Relaxed crystal structures

Ni7PdSi8 (P-1), relaxed in r2SCAN:
{"group": "P-1", "cell": {"a": 7.653, "b": 7.67, "c": 8.481, "alpha": 114.39, "beta": 114.27, "gamma": 94.95}, "sites": [["Ni", "2i", 0.029, 0.3393, 0.3773], ["Ni", "2i", 0.1616, 0.9668, 0.6213], ["Ni", "2i", 0.2247, 0.9147, 0.1267], ["Ni", "2i", 0.2777, 0.5907, 0.8701], ["Ni", "2i", 0.3405, 0.5273, 0.3751], ["Ni", "2i", 0.4137, 0.2195, 0.1277], ["Ni", "2i", 0.4686, 0.1564, 0.6196], ["Pd", "2i", 0.0921, 0.2783, 0.8748], ["Si", "2i", 0.064, 0.6349, 0.382], ["Si", "2i", 0.1118, 0.1894, 0.1309], ["Si", "2i", 0.1414, 0.0673, 0.3821], ["Si", "2i", 0.2111, 0.622, 0.1345], ["Si", "2i", 0.3063, 0.8897, 0.8744], ["Si", "2i", 0.3629, 0.4448, 0.6257], ["Si", "2i", 0.4016, 0.3053, 0.8747], ["Si", "2i", 0.4418, 0.8598, 0.6236]]}

NiSi2 (Fm-3m), relaxed in LDA:
{"group": "Fm-3m", "cell": {"a": 5.349}, "sites": [["Ni", "4a", 0, 0, 0], ["Si", "8c", 0.25, 0.25, 0.25]]}

Ni2Si (Pnma), relaxed in r2SCAN:
{"group": "Pnma", "cell": {"a": 4.935, "b": 3.698, "c": 7.006}, "sites": [["Ni", "4c", 0.042, 0.25, 0.2058], ["Ni", "4c", 0.1707, 0.25, 0.56], ["Si", "4c", 0.2102, 0.25, 0.8857]]}

PdSi (Pnma), relaxed in r2SCAN:
{"group": "Pnma", "cell": {"a": 5.582, "b": 3.451, "c": 6.132}, "sites": [["Pd", "4c", 0.0029, 0.25, 0.1912], ["Si", "4c", 0.1761, 0.25, 0.5723]]}

NiPdSi2 (Pmc21), relaxed in r2SCAN:
{"group": "Pmc2_1", "cell": {"a": 3.366, "b": 5.888, "c": 5.375}, "sites": [["Ni", "2a", 0, 0.0548, 0], ["Pd", "2b", 0.5, 0.4339, 0.0076], ["Si", "2a", 0, 0.3046, 0.3309], ["Si", "2b", 0.5, 0.1519, 0.6854]]}

NiPdSi (P-62m), relaxed in r2SCAN:
{"group": "P-62m", "cell": {"a": 6.07, "c": 3.507}, "sites": [["Ni", "3f", 0.2523, 0, 0], ["Pd", "3g", 0.5989, 0, 0.5], ["Si", "1b", 0, 0, 0.5], ["Si", "2c", "1/3", "2/3", 0]]}

Pd8Si (I4/mmm), relaxed in r2SCAN:
{"group": "I4/mmm", "cell": {"a": 8.187, "c": 3.903}, "sites": [["Pd", "8h", 0.3378, 0.3378, 0], ["Pd", "8i", 0.3278, 0, 0], ["Si", "2a", 0, 0, 0]]}
